Relaxed surfaces of TaTi2TlS6 (P-31m)

Miller indices refer to the conventional cell with roughly a = 5.9 Å, c = 7.9 Å. A slab's termination, or an adsorbate's site, needn't be the most stable one. Unless it was free, the lattice is the bulk crystal's, which may come from another functional.

A (0001) slab (24 S, 4 Ta, 8 Ti and 4 Tl atoms), relaxed in r2SCAN:
40
Lattice="5.9108 0 0 0 10.2378 0 0 0 30.858" pbc="T T F"
Tl 0.01 0 7.819
S 3.914 0 9.971
S 0.987 1.717 9.985
S 3.956 3.39 9.974
S 0.974 5.119 9.986
S 3.956 6.848 9.974
S 0.987 8.521 9.985
Ti 2.951 1.712 11.445
Ti 0.005 3.419 11.435
Ta 2.988 5.119 11.376
Ti 0.005 6.819 11.435
Ti 2.951 8.525 11.445
Ta 5.869 0 11.48
S 1.98 0 12.893
S 4.911 1.732 12.912
S 1.966 3.413 12.878
S 4.933 5.119 12.89
S 1.966 6.825 12.878
S 4.911 8.506 12.912
Tl 2.95 5.119 15.391
Tl 0.005 0 15.467
S 3.955 3.387 17.946
S 3.955 6.851 17.946
S 3.934 0 17.968
S 0.989 1.706 17.98
S 0.976 5.119 17.965
S 0.989 8.532 17.98
Ti 2.95 1.7 19.423
Ti 0.004 3.407 19.413
Ta 2.997 5.119 19.378
Ti 0.004 6.831 19.413
Ti 2.95 8.538 19.423
Ta 5.878 0 19.482
S 1.982 0 20.872
S 4.911 1.729 20.884
S 1.968 3.402 20.873
S 4.952 5.119 20.887
S 1.968 6.835 20.873
S 4.911 8.508 20.884
Tl 2.945 5.119 23.039

A (0001) slab (12 S, 2 Ta, 4 Ti and 2 Tl atoms), relaxed in r2SCAN with the first 7 atoms held:
20
Lattice="5.9108 0 0 -2.9554 5.1189 0 0 0 28.3267" pbc="T T F"
Ta 0 0 11.439
Ti 2.955 1.706 11.439
Ti 0 3.413 11.439
S 1.986 0 12.898
S -0.993 1.72 12.898
S 1.963 3.399 12.898
Tl 0 0 15.429
Tl 0 0 7.861
S 3.912 0 9.961
S 0.999 1.731 9.961
S -1.956 3.388 9.961
S 3.933 0 17.959
S 0.989 1.713 17.959
S -1.966 3.406 17.959
Ti 2.955 1.706 19.407
Ti 0 3.413 19.407
Ta 0 0 19.463
S 1.988 0 20.86
S -0.994 1.722 20.86
S 1.961 3.397 20.86
